Relaxed structures: amorphous In52Si26Sn12Zn10 oxide

A learned potential made each cell by melting and quenching, and DFT then relaxed it at 0 K.

A cell of the glass, with its volume free (In20O62Si10Sn4Zn4), relaxed in r2SCAN+rVV10:
100
Lattice="10.8674 0 0 0 10.8674 0 0 0 10.8674" pbc="T T T"
Sn 4.502 5.593 0.038
In 7.053 3.509 0.093
O 9.28 4.467 0.295
In 1.778 3.566 0.429
O 8.771 10.391 0.57
In 2.286 8.722 0.759
O 1.269 10.706 0.774
O 4.054 7.405 0.921
O 6.2 0.383 1.038
O 6.382 5.368 0.992
O 9.488 6.971 1.302
In 5.34 9.137 1.255
O 0.74 5.162 1.366
Si 10.022 5.433 1.434
O 0.058 2.18 1.565
O 2.551 2.01 1.742
O 3.449 4.63 1.659
Si 1.215 1.057 1.93
O 7.508 2.529 1.924
O 7.202 8.506 2.245
In 7.629 6.397 2.297
Si 6.545 1.291 2.353
O 1.479 7.896 2.479
Zn 9.381 2.864 2.554
Zn 3.896 2.98 2.735
O 9.258 4.855 2.75
In 2.25 5.971 2.742
O 5.276 1.722 3.232
O 4.461 9.31 3.247
Si 7.968 9.556 3.241
O 9.562 9.674 3.173
O 7.257 0.157 3.303
O 1.078 0.337 3.36
O 3.866 6.724 3.927
In 0.355 8.652 4.062
Zn 10.245 0.486 4.225
O 9.143 2.008 4.308
O 7.031 6.28 4.266
Si 3.762 8.283 4.365
O 4.153 3.874 4.502
Zn 5.351 5.444 4.467
O 1.503 5.312 4.553
O 9.849 7.137 4.637
O 7.457 9.152 4.77
O 2.31 8.776 4.93
In 5.521 10.374 4.901
O 3.703 0.529 5.441
Sn 8.067 7.433 5.586
O 0.009 10.103 5.631
O 4.769 8.476 5.652
In 4.782 2.324 5.753
Si 8.887 2.701 5.777
In 10.738 5.597 5.808
O 7.571 3.628 5.88
O 6.314 0.948 6.068
O 10.257 3.542 6.093
In 2.943 4.979 6.063
In 2.055 10.513 6.242
O 4.998 5.445 6.43
O 8.874 1.503 6.925
O 8.85 6.003 6.963
O 3.123 2.973 7.13
O 6.697 7.2 7.122
O 8.856 8.527 7.151
O 1.258 4.899 7.303
O 2.837 6.912 7.272
In 6.845 4.889 7.445
Sn 4.712 7.255 7.418
O 0.191 7.401 7.446
In 9.767 10.473 7.431
O 0.802 0.915 7.479
In 0.857 2.93 7.598
O 5.705 3.068 7.766
In 7.013 1.411 7.982
Si 9.596 7.088 8.073
O 5.049 9.075 8.305
O 2.675 10.12 8.341
In 7.132 8.586 8.675
In 1.506 6.455 8.84
O 7.87 10.536 8.788
O 4.817 0.78 8.887
Sn 4.068 2.691 8.921
O 10.237 5.708 9.038
O 8.017 4.131 9.053
Si 4.125 10.174 9.084
O 5.357 6.252 9.151
O 10.569 9.99 9.248
O 10.62 3.132 9.375
O 8.781 7.58 9.438
Si 9.57 4.33 9.542
In 1.257 0.356 9.555
O 2.272 2.216 9.712
O 2.706 5.065 9.949
O 7.391 1.611 10.095
O 0.954 7.791 10.412
O 4.974 3.565 10.472
O 6.556 9.405 10.475
Si 7.459 10.856 10.595
O 3.806 9.881 10.669
In 9.92 8.746 10.832

A cell of the glass, with its volume free (In20O64Si10Sn5Zn4), relaxed in r2SCAN+rVV10:
103
Lattice="10.9471 0 0 0 10.9471 0 0 0 10.9471" pbc="T T T"
In 4.091 8.47 0.031
In 4.189 3.962 0.086
In 7.133 3.17 0.316
O 6.142 4.978 0.363
Zn 10.687 9.56 0.352
Si 7.722 10.72 0.418
O 2.544 1.165 0.533
O 8.236 1.408 0.462
O 10.679 5.356 0.595
In 4.619 0.845 0.693
In 1.354 6.63 0.853
O 2.49 4.659 1.076
O 10.675 1.745 1.317
O 6.467 0.099 1.413
Sn 6.651 6.654 1.409
O 8.899 10.054 1.368
O 2.927 7.692 1.589
O 5.15 2.739 1.801
O 1.03 9.935 1.848
O 4.176 9.987 1.754
O 8.13 3.828 2.199
Sn 1.337 0.957 2.265
O 8.398 6.485 2.422
O 6.72 8.407 2.378
In 9.949 5.091 2.528
In 9.031 0.845 2.631
Si 2.208 4.021 2.564
O 5.128 6.175 2.667
O 2.559 2.444 2.79
O 0.333 6.917 2.801
Sn 2.671 9.231 2.864
O 0.751 4.24 3.124
In 5.813 10.089 3.189
O 3.305 4.596 3.624
O 2.527 0.06 3.816
O 10.766 0.882 3.782
In 4.611 2.799 3.794
Si 7.951 3.571 3.803
In 8.254 8.08 3.818
O 7.658 1.974 3.876
Si 4.875 6.971 4.025
O 4.381 8.549 3.984
O 7.837 10.197 4.131
Si 0.48 7.417 4.325
O 9.425 3.905 4.412
O 5.23 0.783 4.516
O 1.849 8.324 4.546
O 10.214 8.514 4.551
O 6.837 4.456 4.653
O 6.299 7.066 4.847
O 3.801 6.433 5.196
In 10.486 10.443 5.308
O 0.614 6.193 5.379
O 8.607 6.422 5.397
In 2.334 4.679 5.474
In 7.15 0.731 5.597
Si 7.108 5.839 5.622
In 3.315 0.7 5.742
Zn 10.164 2.534 5.837
O 3.722 2.901 5.754
Zn 10.002 5.18 6.036
O 9.229 0.897 6.174
Sn 3.23 8.083 6.198
O 0.744 3.621 6.348
O 4.105 9.791 6.435
O 1.367 10.82 6.408
O 6.686 2.356 6.961
O 9.031 3.806 7.104
O 6.604 5.685 7.108
O 6.994 10.268 7.161
O 1.531 8.248 7.319
O 10.314 9.575 7.411
O 2.503 5.509 7.543
Si 0.977 9.801 7.648
O 4.001 1.049 7.824
Si 7.909 2.982 7.912
O 4.28 7.487 7.851
In 4.918 2.945 8.11
In 5.251 10.244 8.203
In 8.715 10.602 8.331
In 1.22 3.928 8.37
Si 3.565 6.22 8.576
O 8.605 1.742 8.721
O 10.844 5.475 8.943
Zn 0.849 7.286 8.906
O 6.998 3.799 8.993
O 1.621 10.188 9.036
O 0.579 2.128 9.104
O 4.663 5.118 9.06
O 3.021 3.194 9.244
In 6.658 5.921 9.189
In 2.442 1.072 9.406
O 2.76 6.817 9.876
O 7.3 10.18 9.921
O 4.292 10.256 9.988
O 10.03 10.81 9.985
O 8.492 6.243 10.109
O 5.338 2.288 10.23
Si 9.765 5.262 10.197
Sn 10.011 1.82 10.331
O 9.233 3.714 10.37
O 5.879 7.459 10.633
O 0.267 7.905 10.58

A cell of the glass, with its volume free (In20O64Si10Sn5Zn4), relaxed in r2SCAN+rVV10:
103
Lattice="11.0439 0 0 0 11.0439 0 0 0 11.0439" pbc="T T T"
O 2.712 6.567 0.107
O 3.012 2.647 0.242
O 10.198 2.603 0.547
O 7.043 6.535 0.585
O 9.165 8.03 0.614
O 4.624 0.646 0.726
O 0.233 5.51 1.141
Sn 8.812 10.112 1.099
O 2.889 9.169 1.214
Si 4.057 2.1 1.333
O 5.328 3.122 1.341
In 5.077 9.639 1.319
O 7.923 3.456 1.538
Si 9.141 2.388 1.732
O 8.627 0.869 1.835
In 1.546 10.55 1.8
Sn 2.893 7.231 1.933
In 10.447 7.347 2.099
O 10.615 9.536 2.064
O 1.157 3.255 2.348
O 7.338 9.345 2.313
Si 6.528 3.476 2.363
Si 0.993 4.866 2.407
O 2.603 5.246 2.649
O 4.724 7.656 2.565
In 6.772 6.826 2.697
O 0.396 0.769 2.928
O 3.527 1.914 2.86
O 1.271 7.566 3.043
O 8.853 6.49 3.134
O 9.811 2.785 3.235
O 6.309 4.877 3.172
O 4.805 10.356 3.262
Si 0.314 2.292 3.385
O 6.59 2.422 3.584
O 0.25 5.232 3.809
Si 7.499 9.493 3.967
O 2.094 10.126 4.008
In 2.864 3.678 4.145
In 0 9.804 4.258
In 5.186 1.057 4.358
O 6.674 8.14 4.401
O 9.043 9.277 4.384
In 3.89 8.963 4.489
O 7.051 10.895 4.629
O 1.16 2.508 4.781
In 9.333 5.329 4.773
O 4.405 3.041 5.185
Zn 1.934 0.672 5.264
In 6.337 3.871 5.308
In 1.191 6.567 5.307
O 3.139 7.268 5.47
O 0.145 8.273 5.663
O 0.074 0.223 5.813
O 5.531 5.759 5.82
O 8.294 3.986 5.894
O 3.675 0.586 6.044
O 2.351 4.767 6.096
O 5.104 9.325 6.158
O 6.208 1.868 6.329
Zn 9.432 8.306 6.262
O 10.736 5.447 6.414
O 8.365 6.696 6.417
In 6.482 7.644 6.482
In 7.601 0.422 6.556
Sn 3.879 5.946 6.96
Zn 4.415 2.29 7.083
O 8.03 9.365 7.071
Si 10.833 0.579 7.37
In 0.744 3.903 7.368
Sn 4.307 10.425 7.591
O 9.266 0.856 7.659
O 0.905 1.753 7.768
In 8.701 5.092 7.766
O 4.517 4.06 7.929
O 5.048 7.323 7.988
O 0.233 10.359 8.302
O 6.191 10.821 8.34
O 10.017 3.745 8.508
O 2.616 6.375 8.533
O 2.83 9.535 8.453
O 3.91 1.142 8.739
O 6.834 5.204 8.676
Si 5.686 4.142 9.12
In 7.98 9.792 9.089
O 6.36 2.752 9.495
O 1.476 3.832 9.455
O 7.696 7.772 9.482
In 2.08 1.75 9.657
Sn 2.77 8.048 9.731
In 5.745 6.875 9.896
Si 0.289 10.048 9.884
In 5.765 0.941 10.051
Zn 2.932 4.898 10.098
O 9.29 5.821 10.107
O 0.868 8.581 10.21
O 4.863 4.981 10.275
O 9.739 10.236 10.307
In 10.582 4.229 10.451
O 4.694 8.557 10.521
O 1.166 0.139 10.725
Si 8.371 6.96 10.74
O 7.105 10.439 10.921

A cell of the glass, with its volume free (In20O62Si10Sn4Zn4), relaxed in r2SCAN+rVV10:
100
Lattice="10.9276 0 0 0 10.9276 0 0 0 10.9276" pbc="T T T"
In 3.325 10.017 0.081
O 5.255 0.002 0.184
Si 7.923 3.38 0.198
O 0.455 9.241 0.175
O 0.802 4.11 0.336
O 2.949 1.109 0.838
Sn 5.418 5.224 0.8
O 6.665 6.894 0.776
Si 1.242 7.957 0.773
In 1.066 2.047 0.878
O 7.224 2.063 0.911
In 10.322 5.563 1.022
O 9.305 10.571 1.048
O 4.537 3.439 1.173
O 2.702 8.441 1.176
In 7.149 10.812 1.193
O 8.778 4.202 1.322
O 0.421 7.239 1.981
O 4.412 6.378 2.136
O 1.068 0.141 2.297
O 6.32 9.407 2.434
O 6.449 4.807 2.628
O 1.249 2.727 2.825
In 5.855 2.852 2.794
In 6.335 7.434 2.834
O 5.081 1.015 2.929
In 10.179 10.588 3.002
In 2.951 0.667 3.054
O 10.483 4.866 3.158
O 8.399 6.879 3.164
O 8.009 0.401 3.263
In 8.365 4.786 3.529
O 2.051 5.181 3.521
Si 0.886 4.042 3.64
Zn 1.001 6.907 3.76
Sn 3.938 5.717 3.925
O 4.02 9.863 4.04
O 7.718 2.882 4.156
In 6.066 10.519 4.186
O 4.355 3.716 4.317
O 10.037 1.387 4.413
O 2.797 7.431 4.434
O 10.052 9.153 4.448
Si 8.41 1.451 4.458
O 5.465 6.733 4.64
O 2.622 1.676 4.929
Sn 8.864 7.568 4.987
O 7.154 8.74 4.97
Si 3.151 8.918 5.013
O 0.667 3.765 5.249
O 1.757 9.721 5.19
Si 3.919 2.545 5.409
O 0.02 6.901 5.435
O 5.188 1.534 5.578
O 8.482 5.659 5.663
O 7.778 0.761 5.795
In 0.53 1.731 5.902
Sn 0.275 8.919 6.2
In 5.837 7.979 6.397
O 3.889 8.759 6.462
In 10.817 5.025 6.748
O 3.692 3.343 6.814
O 9.309 8.379 6.912
O 10.799 10.842 6.943
In 6.407 1.755 7.205
O 10.07 2.959 7.348
O 5.673 6.166 7.33
O 6.638 9.738 7.433
In 8.673 10.33 7.415
O 1.663 1.947 7.616
O 7.526 3.492 7.718
In 7.652 5.578 7.699
O 1.111 8.155 7.847
Si 2.542 3.246 7.967
O 1.68 4.66 8.011
Zn 2.899 8.889 8.182
O 9.707 5.807 8.282
O 8.247 1.167 8.411
Si 8.842 2.689 8.362
Zn 0.989 0.43 8.617
O 5.306 1.226 8.803
Zn 5.142 6.835 9.066
In 10.372 7.624 9.059
O 7.207 7.081 9.158
O 2.547 10.492 9.171
O 9.709 9.698 9.299
In 5.842 10.106 9.259
O 4.404 8.591 9.411
O 3.093 3.139 9.493
O 9.01 3.117 9.923
In 2.228 5.066 10.12
O 0.062 0.859 10.338
O 4.15 5.74 10.254
O 6.72 4.275 10.482
O 1.06 6.838 10.468
In 4.576 2.017 10.595
Si 7.647 7.615 10.621
O 7.345 9.224 10.596
Si 10.275 10.351 10.685
O 9.22 7.169 10.868

A cell of the glass, with its volume free (In20O63Si10Sn5Zn3), relaxed in r2SCAN+rVV10:
101
Lattice="10.995 0 0 0 10.995 0 0 0 10.995" pbc="T T T"
O 7.832 4.075 0.084
O 7.226 6.665 0.285
In 10.304 8.444 0.32
O 10.816 10.414 0.329
O 4.552 7.369 0.527
O 8.274 9.484 0.479
Sn 6.506 8.478 0.609
O 5.394 2.162 0.781
Si 9.316 2.741 0.761
In 3.977 0.707 0.928
O 2.489 3.455 0.922
Zn 4.475 3.972 0.974
Sn 8.687 5.719 1.139
O 10.055 4.206 1.231
O 1.316 7.645 1.201
O 5.048 9.879 1.183
O 10.817 1.996 1.287
In 3.121 8.619 1.3
O 2.364 10.552 1.39
Zn 8.367 0.02 1.724
O 8.214 2.09 1.773
O 9.78 7.237 2.085
In 0.519 0.001 2.246
Sn 0.88 3.436 2.305
Sn 6.265 2.136 2.614
O 6.911 8.355 2.594
O 5.14 3.814 2.845
O 6.813 0.246 2.914
O 7.898 5.252 3.012
In 0.787 6.967 3.021
O 9.702 10.467 3.028
O 1.718 1.711 3.056
O 1.876 5 3.09
O 4.33 1.043 3.177
Zn 8.894 8.752 3.158
In 5.441 9.816 3.353
O 3.534 8.905 3.455
O 0.978 9.039 3.759
In 6.673 6.721 3.913
Si 2.983 1.359 4.047
O 10.62 3.796 3.992
O 4.672 6.342 4.037
In 3.684 4.561 4.21
O 7.318 2.395 4.408
Si 2.366 9.387 4.503
In 8.316 4.134 4.739
O 8.465 7.916 4.835
O 2.589 10.973 4.807
O 0.393 6.301 4.933
O 5.782 8.488 4.96
O 3.116 2.608 5.08
Si 0.048 4.718 5.273
O 0.192 1.265 5.594
O 7.883 10.957 5.682
Si 7.222 1.494 5.813
O 6.968 5.416 5.853
O 2.586 8.617 5.94
O 3.253 5.548 6.022
In 4.296 7.361 5.954
O 9.624 4.962 6.063
O 5.682 1.504 6.238
In 9.832 7.16 6.24
In 7.24 9.047 6.289
In 9.953 10.924 6.332
O 1.077 4.091 6.366
O 10.688 9.004 6.644
In 1.601 2.07 6.759
O 8.189 2.282 6.84
O 5.47 9.467 7.251
Si 7.011 6.073 7.36
O 8.02 7.375 7.398
O 3.235 0.906 7.534
Sn 2.192 5.297 7.637
O 5.48 6.581 7.606
O 0.262 6.411 7.759
In 1.41 8.56 7.771
In 4.828 2.205 7.954
O 3.188 3.613 8.274
O 2.967 7.082 8.294
O 9.244 10.963 8.323
O 0.699 2.157 8.728
O 7.388 5.187 8.66
O 1.375 10.472 8.659
In 7.862 1.45 8.786
Si 5.428 9.884 8.783
Si 2.827 0.13 8.906
O 6.012 0.377 9.044
O 6.39 2.912 9.131
O 3.83 9.89 9.248
Si 0.192 6.402 9.452
O 1.301 5.176 9.591
In 4.679 6.837 9.553
O 6.052 8.638 9.623
In 10.734 0.544 9.66
O 0.608 7.975 9.656
Si 6.731 4.328 9.884
In 1.951 3.144 9.993
O 3.039 1.234 10.087
O 9.242 2.02 10.284
O 5.243 4.875 10.345
O 9.901 6.321 10.424

A cell of the glass, with its volume free (In20O64Si10Sn5Zn4), relaxed in r2SCAN+rVV10:
103
Lattice="10.89 0 0 0 10.89 0 0 0 10.89" pbc="T T T"
Si 7.495 4.21 0.136
O 7.547 7.846 0.137
Si 1.362 9.997 0.234
In 10.396 2.44 0.293
In 5.063 1.828 0.46
O 9.975 7.48 0.468
O 2.908 10.405 0.618
O 6.073 10.68 0.558
O 0.339 0.305 0.713
O 8.802 1.382 1.244
Si 8.708 7.958 1.295
O 1.054 8.805 1.305
O 4.047 4.953 1.437
O 5.661 6.989 1.523
O 3.387 2.092 1.747
In 2.269 3.95 1.661
O 7.522 4.132 1.72
O 0.916 5.885 1.741
O 8.46 9.569 1.687
O 3.095 7.396 2.004
Si 1.494 7.442 2.063
O 0.505 2.869 2.228
Si 4.326 6.348 2.158
O 6.006 1.688 2.305
In 10.064 10.836 2.476
Sn 6.514 10.336 2.573
In 2.909 0.195 2.656
O 8.738 7.138 2.725
In 7.864 2.517 2.978
O 4.653 10.037 3.08
In 10.351 5.954 3.436
O 0.792 7.606 3.526
O 1.087 0.09 3.636
In 4.662 2.667 3.554
Si 10.724 2.896 3.731
O 3.194 4.06 3.71
O 9.618 4.084 3.72
O 4.66 6.46 3.781
O 7.549 0.423 3.898
O 9.729 1.606 3.885
O 6.632 8.536 3.911
O 9.729 9.582 4.188
O 6.506 3.3 4.454
O 3.568 1.174 4.568
Si 5.753 7.346 4.596
In 8.498 7.965 4.802
O 2.792 9.066 4.761
O 0.896 2.966 4.928
In 0.732 9.225 4.981
O 6.959 6.321 5.088
Zn 4.301 10.261 5.181
O 1.591 5.758 5.413
O 9.759 6.425 5.43
In 8.867 0.165 5.544
In 1.666 1.139 5.58
In 2.778 4.101 5.686
In 2.932 7.305 5.791
Sn 6.535 4.566 5.922
O 4.966 7.819 5.921
O 10.807 0.206 6.443
O 5.735 10.315 6.496
O 4.674 4.611 6.567
O 8.695 9.084 6.589
O 7.752 1.34 6.785
O 0.992 8.042 6.755
Sn 0.163 6.084 6.924
O 2.623 10.688 6.907
O 2.548 2.587 7.067
Si 6.412 0.649 7.374
O 5.228 1.784 7.531
O 10.498 4.172 7.585
O 7.217 4.14 7.701
O 1.906 5.356 7.966
O 3.4 7.477 7.966
In 5.356 8.679 7.97
Zn 2.217 9.084 8.111
O 6.963 7.429 8.207
Sn 3.4 1.036 8.31
Zn 8.885 3.433 8.404
Sn 8.683 8.257 8.42
In 10.729 0.184 8.547
In 1.298 3.4 8.594
O 10.03 6.769 8.568
In 5.289 3.768 8.662
O 6.711 10.789 8.792
Si 2.919 6.234 8.986
O 4.011 10.088 8.955
O 1.464 1.388 9.111
O 9.475 1.732 9.356
O 4.09 5.244 9.393
O 9.256 9.834 9.449
O 1.107 9.629 9.575
O 3.954 2.388 9.717
O 1.913 6.766 10.125
O 5.089 7.869 10.073
O 6.668 2.924 10.318
In 7.957 0.377 10.376
O 9.046 4.246 10.413
O 6.636 5.482 10.43
In -0.001 5.927 10.443
O 0.935 3.935 10.626
Zn 4.515 9.567 10.781
Si 6.183 6.983 10.866
